Relaxed structures from a DFT study of these cases:
- a 2-atom Rh cluster on bare Si0.5Ge0.5(100), with buckled dimers (p(2×2))
- a single Rh adatom on bare Si0.5Ge0.5(100), with buckled dimers (p(2×2))
- a 3-atom Rh cluster on bare Si0.5Ge0.5(100), with buckled dimers (p(2×2))

They can include metastable forms and reference structures, such as a clean host or a free molecule. Learned potentials proposed many of the starting structures, and made any amorphous part.

A slab (Ge28H16RhSi28), relaxed in r2SCAN+rVV10 with the first 32 atoms held:
73
Lattice="11.0667 0 0 0 11.0667 0 0 0 28" pbc="T T F"
H 3.598 0.842 2.015
H 9.121 0.841 2.006
H 4.704 1.916 2.021
H 10.257 1.954 2.036
H 0.807 3.582 2.037
H 6.372 3.599 2.017
H 1.93 4.685 2.029
H 7.483 4.721 2.046
H 9.133 6.326 2.044
H 3.584 6.371 2
H 4.724 7.488 2.036
H 10.237 7.505 2.044
H 0.831 9.102 2.049
H 6.342 9.119 2.042
H 1.928 10.234 2.017
H 7.467 10.225 2.018
Ge 2.767 0 2.959
Ge 8.3 0 2.959
Si 0 2.767 2.959
Ge 5.533 2.767 2.959
Ge 2.767 5.533 2.959
Si 8.3 5.533 2.959
Si 0 8.3 2.959
Si 5.533 8.3 2.959
Si 1.383 1.383 4.343
Ge 6.917 1.383 4.343
Si 4.15 4.15 4.343
Ge 9.683 4.15 4.343
Si 1.383 6.917 4.343
Si 6.917 6.917 4.343
Ge 4.15 9.683 4.343
Ge 9.683 9.683 4.343
Si 5.532 0.003 5.696
Si 2.715 2.816 5.673
Si 0.039 5.52 5.687
Ge 5.545 5.52 5.732
Si 8.256 8.308 5.682
Ge 0.01 0.033 5.77
Ge 8.365 2.71 5.825
Ge 2.762 8.269 5.758
Ge 4.106 1.398 6.978
Ge 9.643 6.888 6.969
Si 6.953 4.145 7.07
Si 1.358 4.155 7.113
Si 1.406 9.691 7.081
Ge 6.848 9.65 7.121
Ge 4.178 6.907 7.239
Si 9.764 1.351 7.284
Si 2.779 0.014 8.377
Ge 5.514 2.79 8.396
Si 8.262 5.559 8.378
Ge 11.003 8.317 8.374
Si 0.072 2.85 8.629
Ge 2.712 5.497 8.644
Ge 8.211 11.03 8.65
Si 5.536 8.316 8.674
Rh 10.385 0.786 9.733
Si 1.636 1.476 9.831
Ge 9.601 4.236 9.905
Si 7.057 6.947 9.895
Si 9.615 9.503 9.918
Si 4.045 9.744 9.881
Ge 6.902 1.523 10.024
Ge 4.11 4.035 10.044
Ge 1.383 7.078 10.001
Si 0.729 10.388 10.64
Si 4.792 0.724 10.707
Si 6.243 4.889 10.656
Si 10.326 6.344 10.719
Ge 7.896 3.29 11.546
Ge 8.671 7.915 11.544
Ge 2.386 8.847 11.501
Ge 3.138 2.267 11.599

A slab (Ge28H16RhSi28), relaxed in PBEsol with the first 32 atoms held:
73
Lattice="11.0667 0 0 0 11.0667 0 0 0 28" pbc="T T F"
H 3.598 0.842 2.015
H 9.121 0.841 2.006
H 4.704 1.916 2.021
H 10.257 1.954 2.036
H 0.807 3.582 2.037
H 6.372 3.599 2.017
H 1.93 4.685 2.029
H 7.483 4.721 2.046
H 9.133 6.326 2.044
H 3.584 6.371 2
H 4.724 7.488 2.036
H 10.237 7.505 2.044
H 0.831 9.102 2.049
H 6.342 9.119 2.042
H 1.928 10.234 2.017
H 7.467 10.225 2.018
Ge 2.767 0 2.959
Ge 8.3 0 2.959
Si 0 2.767 2.959
Ge 5.533 2.767 2.959
Ge 2.767 5.533 2.959
Si 8.3 5.533 2.959
Si 0 8.3 2.959
Si 5.533 8.3 2.959
Si 1.383 1.383 4.343
Ge 6.917 1.383 4.343
Si 4.15 4.15 4.343
Ge 9.683 4.15 4.343
Si 1.383 6.917 4.343
Si 6.917 6.917 4.343
Ge 4.15 9.683 4.343
Ge 9.683 9.683 4.343
Si 5.527 0.006 5.693
Si 2.711 2.822 5.665
Si 0.037 5.523 5.682
Ge 5.55 5.511 5.739
Si 8.256 8.31 5.676
Ge 0.013 0.027 5.773
Ge 8.37 2.705 5.838
Ge 2.76 8.268 5.769
Ge 4.075 1.38 6.971
Ge 9.609 6.861 6.965
Si 6.929 4.113 7.093
Si 1.361 4.164 7.1
Si 1.375 9.662 7.107
Ge 6.846 9.652 7.108
Ge 4.19 6.908 7.243
Si 9.777 1.347 7.284
Ge 5.478 2.752 8.424
Si 8.235 5.541 8.395
Ge 10.959 8.281 8.408
Si 2.753 11.065 8.387
Si 0.086 2.883 8.622
Ge 2.719 5.496 8.64
Ge 8.195 11.034 8.646
Si 5.552 8.323 8.668
Rh 10.377 0.818 9.627
Si 1.652 1.526 9.828
Ge 9.644 4.287 9.896
Si 7.082 6.984 9.903
Si 9.588 9.519 9.938
Si 4.089 9.784 9.852
Ge 1.455 7.111 10.032
Ge 6.965 1.557 10.061
Ge 4.101 4.035 10.067
Si 0.766 10.392 10.47
Si 6.269 4.901 10.599
Si 4.819 0.787 10.666
Si 10.36 6.425 10.675
Ge 2.413 8.941 11.485
Ge 3.139 2.267 11.639
Ge 7.941 3.357 11.551
Ge 8.679 7.928 11.592

A slab (Ge28H16RhSi28), relaxed in rev-vdW-DF2 with the first 32 atoms held:
73
Lattice="11.0667 0 0 0 11.0667 0 0 0 28" pbc="T T F"
H 3.598 0.842 2.015
H 9.121 0.841 2.006
H 4.704 1.916 2.021
H 10.257 1.954 2.036
H 0.807 3.582 2.037
H 6.372 3.599 2.017
H 1.93 4.685 2.029
H 7.483 4.721 2.046
H 9.133 6.326 2.044
H 3.584 6.371 2
H 4.724 7.488 2.036
H 10.237 7.505 2.044
H 0.831 9.102 2.049
H 6.342 9.119 2.042
H 1.928 10.234 2.017
H 7.467 10.225 2.018
Ge 2.767 0 2.959
Ge 8.3 0 2.959
Si 0 2.767 2.959
Ge 5.533 2.767 2.959
Ge 2.767 5.533 2.959
Si 8.3 5.533 2.959
Si 0 8.3 2.959
Si 5.533 8.3 2.959
Si 1.383 1.383 4.343
Ge 6.917 1.383 4.343
Si 4.15 4.15 4.343
Ge 9.683 4.15 4.343
Si 1.383 6.917 4.343
Si 6.917 6.917 4.343
Ge 4.15 9.683 4.343
Ge 9.683 9.683 4.343
Si 5.531 0.005 5.715
Si 2.716 2.816 5.687
Si 0.047 5.519 5.7
Si 8.26 8.299 5.699
Ge 0.012 0.033 5.798
Ge 5.55 5.511 5.755
Ge 2.754 8.269 5.786
Ge 8.365 2.71 5.859
Ge 4.099 1.391 7.022
Ge 9.642 6.872 7.011
Si 6.943 4.136 7.133
Si 1.359 4.153 7.135
Ge 6.843 9.641 7.147
Si 1.391 9.683 7.137
Si 9.771 1.353 7.329
Ge 4.185 6.905 7.279
Si 2.765 0.004 8.43
Si 8.254 5.553 8.441
Ge 5.504 2.779 8.496
Ge 10.987 8.308 8.461
Si 0.085 2.852 8.671
Ge 2.709 5.492 8.697
Si 5.54 8.319 8.73
Ge 8.213 11.031 8.696
Rh 10.401 0.778 9.82
Si 1.652 1.49 9.893
Si 4.064 9.77 9.932
Ge 9.628 4.251 9.97
Si 7.063 6.96 9.96
Si 9.598 9.506 10.012
Ge 6.962 1.535 10.144
Ge 1.431 7.1 10.115
Ge 4.085 4.038 10.166
Si 6.25 4.897 10.747
Si 4.821 0.747 10.791
Si 10.346 6.377 10.806
Si 0.744 10.385 10.765
Ge 3.107 2.247 11.75
Ge 7.95 3.32 11.696
Ge 8.647 7.929 11.686
Ge 2.462 8.872 11.653

A slab (Ge28H16Rh2Si28), relaxed in r2SCAN+rVV10 with the first 32 atoms held:
74
Lattice="11.0667 0 0 0 11.0667 0 0 0 28" pbc="T T F"
H 3.598 0.842 2.015
H 9.121 0.841 2.006
H 4.704 1.916 2.021
H 10.257 1.954 2.036
H 0.807 3.582 2.037
H 6.372 3.599 2.017
H 1.93 4.685 2.029
H 7.483 4.721 2.046
H 9.133 6.326 2.044
H 3.584 6.371 2
H 4.724 7.488 2.036
H 10.237 7.505 2.044
H 0.831 9.102 2.049
H 6.342 9.119 2.042
H 1.928 10.234 2.017
H 7.467 10.225 2.018
Ge 2.767 0 2.959
Ge 8.3 0 2.959
Si 0 2.767 2.959
Ge 5.533 2.767 2.959
Ge 2.767 5.533 2.959
Si 8.3 5.533 2.959
Si 0 8.3 2.959
Si 5.533 8.3 2.959
Si 1.383 1.383 4.343
Ge 6.917 1.383 4.343
Si 4.15 4.15 4.343
Ge 9.683 4.15 4.343
Si 1.383 6.917 4.343
Si 6.917 6.917 4.343
Ge 4.15 9.683 4.343
Ge 9.683 9.683 4.343
Si 2.724 2.812 5.647
Ge 11.04 0.047 5.745
Si 0.029 5.543 5.727
Ge 5.546 5.514 5.725
Ge 2.781 8.237 5.74
Si 8.27 8.306 5.709
Si 5.567 11.039 5.731
Ge 8.331 2.743 5.807
Ge 4.148 1.439 6.955
Si 1.375 9.672 6.981
Si 1.356 4.112 7.085
Si 6.962 4.188 7.102
Ge 9.663 6.935 7.071
Si 9.696 1.371 7.247
Ge 4.17 6.856 7.241
Ge 6.944 9.674 7.207
Si 2.629 0.089 8.206
Ge 5.641 2.7 8.425
Si 11.042 2.833 8.528
Si 8.214 5.634 8.47
Ge 0.103 8.324 8.465
Ge 2.753 5.35 8.6
Si 5.452 8.358 8.582
Ge 8.427 11.005 8.746
Si 4.026 10.011 9.591
Si 1.345 1.348 9.753
Ge 9.557 4.187 9.916
Ge 1.491 6.908 9.993
Ge 6.966 1.436 10.069
Ge 4.231 3.978 10.073
Si 6.966 6.97 10.081
Si 9.881 9.545 10.102
Si 10.392 6.25 10.695
Ge 3.522 1.679 10.788
Si 6.361 4.803 10.761
Rh 5.395 8.674 10.915
Si 0.876 10.458 10.952
Si 5.303 0.055 11.289
Ge 7.963 3.166 11.606
Ge 3.228 7.861 11.584
Ge 8.796 7.864 11.572
Rh 3 10.19 11.756

A slab (Ge28H16Rh2Si28), relaxed in r2SCAN+rVV10 with the first 32 atoms held:
74
Lattice="11.0667 0 0 0 11.0667 0 0 0 28" pbc="T T F"
H 3.598 0.842 2.015
H 9.121 0.841 2.006
H 4.704 1.916 2.021
H 10.257 1.954 2.036
H 0.807 3.582 2.037
H 6.372 3.599 2.017
H 1.93 4.685 2.029
H 7.483 4.721 2.046
H 9.133 6.326 2.044
H 3.584 6.371 2
H 4.724 7.488 2.036
H 10.237 7.505 2.044
H 0.831 9.102 2.049
H 6.342 9.119 2.042
H 1.928 10.234 2.017
H 7.467 10.225 2.018
Ge 2.767 0 2.959
Ge 8.3 0 2.959
Si 0 2.767 2.959
Ge 5.533 2.767 2.959
Ge 2.767 5.533 2.959
Si 8.3 5.533 2.959
Si 0 8.3 2.959
Si 5.533 8.3 2.959
Si 1.383 1.383 4.343
Ge 6.917 1.383 4.343
Si 4.15 4.15 4.343
Ge 9.683 4.15 4.343
Si 1.383 6.917 4.343
Si 6.917 6.917 4.343
Ge 4.15 9.683 4.343
Ge 9.683 9.683 4.343
Ge 0.039 0.025 5.742
Si 5.533 0.003 5.699
Si 2.716 2.825 5.687
Si 0.048 5.528 5.707
Ge 5.529 5.516 5.748
Si 8.243 8.319 5.676
Ge 8.329 2.728 5.785
Ge 2.771 8.248 5.756
Ge 4.111 1.402 7.004
Ge 9.663 6.935 6.98
Si 6.935 4.137 7.099
Si 1.453 9.711 7.064
Ge 6.862 9.675 7.122
Si 9.77 1.395 7.16
Si 1.355 4.152 7.155
Ge 4.144 6.87 7.281
Si 2.802 0.002 8.406
Si 8.309 5.542 8.352
Ge 0.04 8.33 8.394
Ge 5.54 2.724 8.48
Ge 8.407 11.035 8.479
Si 0.007 2.79 8.558
Si 5.492 8.342 8.605
Ge 2.705 5.439 8.733
Si 1.385 1.314 9.787
Si 6.954 6.782 9.798
Ge 7.132 1.488 9.875
Ge 9.556 4.158 9.914
Si 9.586 9.519 9.889
Si 3.87 9.575 9.907
Ge 1.269 7.011 10.087
Ge 4.07 3.883 10.174
Si 0.525 10.366 10.548
Si 6.234 4.727 10.684
Si 10.122 6.319 10.706
Rh 6.011 8.659 10.887
Si 6.049 10.895 11.112
Ge 3.231 1.755 11.369
Ge 7.933 3.183 11.541
Ge 8.515 7.998 11.492
Ge 2.154 8.871 11.539
Rh 4.05 10.707 11.931

A slab (Ge28H16Rh2Si28), relaxed in r2SCAN+rVV10 with the first 32 atoms held:
74
Lattice="11.0667 0 0 0 11.0667 0 0 0 28" pbc="T T F"
H 3.598 0.842 2.015
H 9.121 0.841 2.006
H 4.704 1.916 2.021
H 10.257 1.954 2.036
H 0.807 3.582 2.037
H 6.372 3.599 2.017
H 1.93 4.685 2.029
H 7.483 4.721 2.046
H 9.133 6.326 2.044
H 3.584 6.371 2
H 4.724 7.488 2.036
H 10.237 7.505 2.044
H 0.831 9.102 2.049
H 6.342 9.119 2.042
H 1.928 10.234 2.017
H 7.467 10.225 2.018
Ge 2.767 0 2.959
Ge 8.3 0 2.959
Si 0 2.767 2.959
Ge 5.533 2.767 2.959
Ge 2.767 5.533 2.959
Si 8.3 5.533 2.959
Si 0 8.3 2.959
Si 5.533 8.3 2.959
Si 1.383 1.383 4.343
Ge 6.917 1.383 4.343
Si 4.15 4.15 4.343
Ge 9.683 4.15 4.343
Si 1.383 6.917 4.343
Si 6.917 6.917 4.343
Ge 4.15 9.683 4.343
Ge 9.683 9.683 4.343
Si 2.72 2.817 5.64
Ge 11.039 0.047 5.743
Si 0.028 5.541 5.725
Ge 5.547 5.514 5.72
Ge 2.777 8.243 5.736
Si 8.274 8.304 5.702
Si 5.573 11.035 5.724
Ge 8.327 2.743 5.808
Ge 4.145 1.431 6.939
Si 1.371 9.67 6.986
Si 1.358 4.113 7.087
Si 6.955 4.19 7.108
Ge 9.663 6.939 7.079
Si 9.699 1.373 7.245
Ge 4.173 6.862 7.229
Ge 6.955 9.674 7.202
Si 2.631 0.098 8.197
Ge 5.621 2.697 8.411
Si 11.045 2.828 8.527
Si 8.203 5.638 8.478
Ge 0.09 8.333 8.467
Ge 2.762 5.361 8.59
Si 5.467 8.357 8.578
Ge 8.436 10.996 8.743
Si 4.029 10.017 9.582
Si 1.356 1.337 9.752
Ge 9.548 4.179 9.911
Ge 6.952 1.428 10.043
Ge 1.504 6.922 9.981
Ge 4.25 3.988 10.051
Si 6.974 6.983 10.109
Si 9.883 9.548 10.116
Si 10.398 6.252 10.691
Ge 3.526 1.7 10.788
Si 6.375 4.812 10.764
Rh 5.386 8.676 10.91
Si 0.862 10.462 10.976
Si 5.292 0.064 11.295
Ge 7.955 3.16 11.604
Ge 3.197 7.884 11.62
Ge 8.817 7.862 11.577
Rh 3.003 10.211 11.733

A slab (Ge28H16Rh2Si28), relaxed in PBEsol with the first 32 atoms held:
74
Lattice="11.0667 0 0 0 11.0667 0 0 0 28" pbc="T T F"
H 3.598 0.842 2.015
H 9.121 0.841 2.006
H 4.704 1.916 2.021
H 10.257 1.954 2.036
H 0.807 3.582 2.037
H 6.372 3.599 2.017
H 1.93 4.685 2.029
H 7.483 4.721 2.046
H 9.133 6.326 2.044
H 3.584 6.371 2
H 4.724 7.488 2.036
H 10.237 7.505 2.044
H 0.831 9.102 2.049
H 6.342 9.119 2.042
H 1.928 10.234 2.017
H 7.467 10.225 2.018
Ge 2.767 0 2.959
Ge 8.3 0 2.959
Si 0 2.767 2.959
Ge 5.533 2.767 2.959
Ge 2.767 5.533 2.959
Si 8.3 5.533 2.959
Si 0 8.3 2.959
Si 5.533 8.3 2.959
Si 1.383 1.383 4.343
Ge 6.917 1.383 4.343
Si 4.15 4.15 4.343
Ge 9.683 4.15 4.343
Si 1.383 6.917 4.343
Si 6.917 6.917 4.343
Ge 4.15 9.683 4.343
Ge 9.683 9.683 4.343
Si 2.722 2.815 5.639
Ge 11.037 0.052 5.744
Si 0.03 5.54 5.723
Ge 5.549 5.51 5.72
Ge 2.782 8.237 5.74
Si 8.275 8.302 5.697
Si 5.577 11.03 5.728
Ge 8.323 2.747 5.816
Ge 4.147 1.429 6.944
Si 1.365 9.664 6.98
Si 1.36 4.112 7.08
Si 6.951 4.194 7.126
Ge 9.659 6.934 7.076
Si 9.695 1.373 7.246
Ge 4.171 6.848 7.233
Ge 6.969 9.673 7.202
Si 2.604 0.106 8.194
Ge 5.608 2.702 8.435
Si 11.035 2.841 8.512
Si 8.187 5.659 8.488
Ge 0.086 8.327 8.466
Ge 2.762 5.346 8.601
Si 5.47 8.355 8.56
Ge 8.454 10.993 8.755
Si 4.041 10.01 9.537
Si 1.339 1.354 9.745
Ge 9.544 4.193 9.906
Ge 1.522 6.937 9.987
Ge 6.968 1.436 10.051
Ge 4.245 3.994 10.1
Si 6.986 7.007 10.133
Si 9.909 9.546 10.134
Si 10.382 6.297 10.648
Ge 3.537 1.661 10.746
Si 6.418 4.805 10.716
Rh 5.417 8.679 10.888
Si 0.924 10.445 10.954
Si 5.339 0.029 11.278
Ge 7.974 3.169 11.617
Ge 3.235 7.893 11.611
Ge 8.816 7.889 11.617
Rh 3.075 10.236 11.71

A slab (Ge28H16Rh2Si28), relaxed in rev-vdW-DF2 with the first 32 atoms held:
74
Lattice="11.0667 0 0 0 11.0667 0 0 0 28" pbc="T T F"
H 3.598 0.842 2.015
H 9.121 0.841 2.006
H 4.704 1.916 2.021
H 10.257 1.954 2.036
H 0.807 3.582 2.037
H 6.372 3.599 2.017
H 1.93 4.685 2.029
H 7.483 4.721 2.046
H 9.133 6.326 2.044
H 3.584 6.371 2
H 4.724 7.488 2.036
H 10.237 7.505 2.044
H 0.831 9.102 2.049
H 6.342 9.119 2.042
H 1.928 10.234 2.017
H 7.467 10.225 2.018
Ge 2.767 0 2.959
Ge 8.3 0 2.959
Si 0 2.767 2.959
Ge 5.533 2.767 2.959
Ge 2.767 5.533 2.959
Si 8.3 5.533 2.959
Si 0 8.3 2.959
Si 5.533 8.3 2.959
Si 1.383 1.383 4.343
Ge 6.917 1.383 4.343
Si 4.15 4.15 4.343
Ge 9.683 4.15 4.343
Si 1.383 6.917 4.343
Si 6.917 6.917 4.343
Ge 4.15 9.683 4.343
Ge 9.683 9.683 4.343
Si 2.723 2.813 5.655
Si 0.035 5.54 5.739
Ge 5.55 5.512 5.739
Si 8.274 8.296 5.717
Ge 11.042 0.052 5.769
Ge 8.323 2.747 5.843
Ge 2.774 8.242 5.763
Si 5.574 11.034 5.753
Ge 4.142 1.433 6.993
Si 1.373 9.675 7.033
Si 1.358 4.106 7.108
Ge 9.667 6.931 7.112
Si 6.943 4.192 7.163
Ge 6.964 9.666 7.242
Si 9.7 1.374 7.289
Ge 4.173 6.856 7.275
Si 2.619 0.1 8.273
Ge 5.609 2.708 8.508
Si 8.198 5.641 8.528
Ge 0.087 8.335 8.53
Si 11.048 2.832 8.566
Ge 2.75 5.351 8.648
Si 5.465 8.361 8.635
Ge 8.453 10.989 8.811
Si 4.037 10.01 9.654
Si 1.351 1.355 9.826
Ge 9.55 4.181 9.981
Ge 6.968 1.425 10.141
Ge 1.532 6.944 10.071
Ge 4.236 4.017 10.192
Si 7.012 6.99 10.181
Si 9.9 9.547 10.214
Si 10.4 6.276 10.78
Ge 3.527 1.691 10.919
Si 6.403 4.82 10.869
Rh 5.42 8.653 10.987
Si 0.884 10.48 11.086
Si 5.337 0.013 11.424
Ge 8.808 7.891 11.736
Ge 7.994 3.148 11.76
Ge 3.233 7.85 11.785
Rh 3.042 10.209 11.836

A slab (Ge28H16Rh3Si28, net moment 1 μB), relaxed in r2SCAN+rVV10 with the first 32 atoms held:
75
Lattice="11.0667 0 0 0 11.0667 0 0 0 28" pbc="T T F"
H 3.598 0.842 2.015
H 9.121 0.841 2.006
H 4.704 1.916 2.021
H 10.257 1.954 2.036
H 0.807 3.582 2.037
H 6.372 3.599 2.017
H 1.93 4.685 2.029
H 7.483 4.721 2.046
H 9.133 6.326 2.044
H 3.584 6.371 2
H 4.724 7.488 2.036
H 10.237 7.505 2.044
H 0.831 9.102 2.049
H 6.342 9.119 2.042
H 1.928 10.234 2.017
H 7.467 10.225 2.018
Ge 2.767 0 2.959
Ge 8.3 0 2.959
Si 0 2.767 2.959
Ge 5.533 2.767 2.959
Ge 2.767 5.533 2.959
Si 8.3 5.533 2.959
Si 0 8.3 2.959
Si 5.533 8.3 2.959
Si 1.383 1.383 4.343
Ge 6.917 1.383 4.343
Si 4.15 4.15 4.343
Ge 9.683 4.15 4.343
Si 1.383 6.917 4.343
Si 6.917 6.917 4.343
Ge 4.15 9.683 4.343
Ge 9.683 9.683 4.343
Si 5.494 0.025 5.73
Si 2.757 2.76 5.672
Si 0.053 5.529 5.69
Ge 5.566 5.505 5.724
Ge 2.677 8.33 5.736
Si 8.255 8.323 5.664
Ge 8.335 2.741 5.783
Ge 0.048 11.053 5.824
Si 1.387 4.088 7.034
Ge 9.685 6.967 6.951
Ge 4.072 1.353 7.115
Si 6.995 4.178 7.107
Ge 4.086 6.898 7.083
Ge 6.983 9.817 7.065
Si 9.797 1.463 7.19
Si 1.411 9.659 7.268
Si 8.442 5.54 8.342
Ge 5.539 2.845 8.427
Ge 8.331 0.23 8.622
Si 0.095 2.828 8.555
Ge 2.606 5.532 8.554
Ge 10.989 8.231 8.589
Si 2.864 10.935 8.642
Si 5.154 8.23 8.686
Rh 7.093 9.227 9.44
Si 1.495 1.404 9.845
Si 7.191 6.885 9.806
Ge 10 4.534 9.864
Si 0.804 6.395 9.937
Ge 4.006 4.054 9.989
Si 9.562 9.635 9.984
Ge 6.925 1.679 10.103
Rh 4.2 9.689 10.246
Rh 4.657 6.691 10.44
Si 6.166 4.941 10.743
Si 4.708 0.777 10.792
Si 0.335 10.746 10.94
Si 2.155 9.284 11.139
Ge 3.036 2.387 11.549
Ge 8.084 3.579 11.522
Ge 8.369 8.059 11.618
Ge 5.872 8.53 11.613
Ge 2.469 7 11.706

A slab (Ge28H16Rh3Si28), relaxed in PBEsol with the first 32 atoms held:
75
Lattice="11.0667 0 0 0 11.0667 0 0 0 28" pbc="T T F"
H 3.598 0.842 2.015
H 9.121 0.841 2.006
H 4.704 1.916 2.021
H 10.257 1.954 2.036
H 0.807 3.582 2.037
H 6.372 3.599 2.017
H 1.93 4.685 2.029
H 7.483 4.721 2.046
H 9.133 6.326 2.044
H 3.584 6.371 2
H 4.724 7.488 2.036
H 10.237 7.505 2.044
H 0.831 9.102 2.049
H 6.342 9.119 2.042
H 1.928 10.234 2.017
H 7.467 10.225 2.018
Ge 2.767 0 2.959
Ge 8.3 0 2.959
Si 0 2.767 2.959
Ge 5.533 2.767 2.959
Ge 2.767 5.533 2.959
Si 8.3 5.533 2.959
Si 0 8.3 2.959
Si 5.533 8.3 2.959
Si 1.383 1.383 4.343
Ge 6.917 1.383 4.343
Si 4.15 4.15 4.343
Ge 9.683 4.15 4.343
Si 1.383 6.917 4.343
Si 6.917 6.917 4.343
Ge 4.15 9.683 4.343
Ge 9.683 9.683 4.343
Si 5.497 0.022 5.735
Si 2.751 2.768 5.669
Si 0.055 5.533 5.696
Ge 5.58 5.491 5.725
Ge 2.681 8.323 5.726
Si 8.251 8.327 5.67
Ge 8.334 2.745 5.794
Ge 0.049 11.052 5.816
Si 1.39 4.099 7.037
Ge 9.689 6.979 6.96
Ge 4.058 1.35 7.104
Si 7.003 4.185 7.135
Ge 4.096 6.882 7.074
Ge 6.925 9.746 7.086
Si 9.81 1.47 7.185
Si 1.415 9.654 7.237
Ge 5.537 2.821 8.444
Si 8.425 5.584 8.379
Ge 8.331 0.207 8.57
Si 0.092 2.844 8.556
Ge 2.61 5.555 8.573
Ge 11.034 8.246 8.627
Si 5.231 8.295 8.574
Si 2.874 10.899 8.619
Rh 7.07 9.361 9.566
Si 1.495 1.381 9.806
Si 7.144 6.959 9.802
Ge 9.987 4.544 9.875
Ge 3.932 3.987 10.005
Si 0.79 6.365 9.963
Si 9.457 9.53 9.994
Ge 6.933 1.62 10.105
Rh 4.195 9.621 10.159
Rh 4.666 6.621 10.261
Si 6.129 4.861 10.601
Si 0.332 10.592 10.612
Si 4.713 0.699 10.72
Si 2.117 9.083 10.894
Ge 8.052 3.587 11.487
Ge 3.028 2.278 11.578
Ge 2.53 6.876 11.696
Ge 8.27 8.027 11.705
Ge 5.738 8.428 11.657

A slab (Ge28H16Rh3Si28), relaxed in rev-vdW-DF2 with the first 32 atoms held:
75
Lattice="11.0667 0 0 0 11.0667 0 0 0 28" pbc="T T F"
H 3.598 0.842 2.015
H 9.121 0.841 2.006
H 4.704 1.916 2.021
H 10.257 1.954 2.036
H 0.807 3.582 2.037
H 6.372 3.599 2.017
H 1.93 4.685 2.029
H 7.483 4.721 2.046
H 9.133 6.326 2.044
H 3.584 6.371 2
H 4.724 7.488 2.036
H 10.237 7.505 2.044
H 0.831 9.102 2.049
H 6.342 9.119 2.042
H 1.928 10.234 2.017
H 7.467 10.225 2.018
Ge 2.767 0 2.959
Ge 8.3 0 2.959
Si 0 2.767 2.959
Ge 5.533 2.767 2.959
Ge 2.767 5.533 2.959
Si 8.3 5.533 2.959
Si 0 8.3 2.959
Si 5.533 8.3 2.959
Si 1.383 1.383 4.343
Ge 6.917 1.383 4.343
Si 4.15 4.15 4.343
Ge 9.683 4.15 4.343
Si 1.383 6.917 4.343
Si 6.917 6.917 4.343
Ge 4.15 9.683 4.343
Ge 9.683 9.683 4.343
Si 2.752 2.765 5.687
Si 0.058 5.533 5.711
Ge 5.583 5.491 5.744
Ge 2.676 8.328 5.75
Si 8.252 8.318 5.692
Si 5.499 0.017 5.76
Ge 8.331 2.747 5.818
Ge 0.053 11.055 5.845
Ge 9.692 6.975 7.006
Si 1.383 4.09 7.063
Ge 4.091 6.888 7.107
Ge 6.941 9.755 7.133
Ge 4.072 1.357 7.15
Si 9.804 1.471 7.225
Si 7.003 4.189 7.176
Si 1.427 9.666 7.293
Si 8.441 5.558 8.434
Ge 5.542 2.841 8.515
Si 0.087 2.843 8.602
Ge 2.606 5.543 8.614
Ge 8.322 0.219 8.652
Si 5.158 8.23 8.725
Ge 11.039 8.249 8.683
Si 2.884 10.917 8.685
Rh 7.064 9.269 9.597
Si 1.498 1.403 9.871
Si 7.182 6.901 9.908
Ge 10.001 4.535 9.975
Si 0.817 6.385 10.044
Si 9.497 9.591 10.049
Ge 3.966 4.032 10.09
Ge 6.922 1.633 10.211
Rh 4.184 9.649 10.288
Rh 4.643 6.66 10.499
Si 0.341 10.663 10.804
Si 4.685 0.734 10.89
Si 6.157 4.927 10.857
Si 2.128 9.152 11.134
Ge 2.986 2.354 11.7
Ge 8.097 3.546 11.671
Ge 8.357 8.041 11.783
Ge 5.78 8.488 11.804
Ge 2.464 6.897 11.887
